Relaxed point defects in Hf2TiC3 (P-3m1)

Each is one defect in a periodic cell, named by the atoms that it adds and removes. Nearby atoms may have rearranged, and its site needn't be the most stable one. Unless it was free, the lattice is the bulk crystal's, which may come from another functional.

Se in place of one C atom (C26Hf18SeTi9), relaxed in r2SCAN:
54
Lattice="4.8257 -2.7861 -7.8502 0 5.5723 -7.8502 4.8257 2.7861 7.8502" pbc="T T T"
C 4.826 2.783 -11.779
Hf 3.115 3.656 -10.517
Hf 6.537 3.656 -10.517
Hf 4.826 0.914 -10.43
C 4.826 -0.929 -9.088
C 3.217 1.838 -9.078
C 6.435 1.838 -9.078
C 1.592 4.653 -9.078
C 8.06 4.653 -9.078
Se 4.826 4.644 -8.972
Ti 4.826 2.56 -7.772
C 4.826 0.895 -6.608
C 3.191 3.7 -6.605
C 6.46 3.7 -6.605
Hf 3.193 1.861 -5.28
Hf 6.458 1.861 -5.28
Hf 1.6 4.621 -5.28
Hf 4.826 4.644 -5.33
Hf 8.052 4.621 -5.28
Hf 4.826 -0.929 -5.247
C 3.215 0.002 -3.929
C 6.437 0.002 -3.929
C 1.606 2.785 -3.927
C 4.826 2.807 -3.942
C 8.045 2.785 -3.927
C 3.235 5.562 -3.942
C 6.416 5.562 -3.942
Hf 4.826 1.047 -2.667
Hf 1.596 0.936 -2.579
Hf 8.055 0.936 -2.579
Hf 3.219 3.716 -2.576
Hf 6.432 3.716 -2.576
Hf 4.826 6.499 -2.576
C 3.2 1.867 -1.228
C 6.451 1.867 -1.228
C 4.826 4.644 -1.229
Ti 1.61 2.787 -0.009
Ti 4.826 2.801 0.007
Ti 8.041 2.787 -0.009
Ti 3.23 5.565 0.007
Ti 6.421 5.565 0.007
Ti 3.021 0.113 0.078
Ti 6.63 0.113 0.078
C 1.579 0.946 1.242
C 8.072 0.946 1.242
C 4.826 0.959 1.245
C 3.224 3.719 1.23
C 6.428 3.719 1.23
C 4.826 6.493 1.23
Hf 3.232 1.876 2.57
Hf 6.419 1.876 2.57
Hf 4.826 4.644 2.571
C 4.826 2.789 3.923
Ti 4.826 2.785 7.841
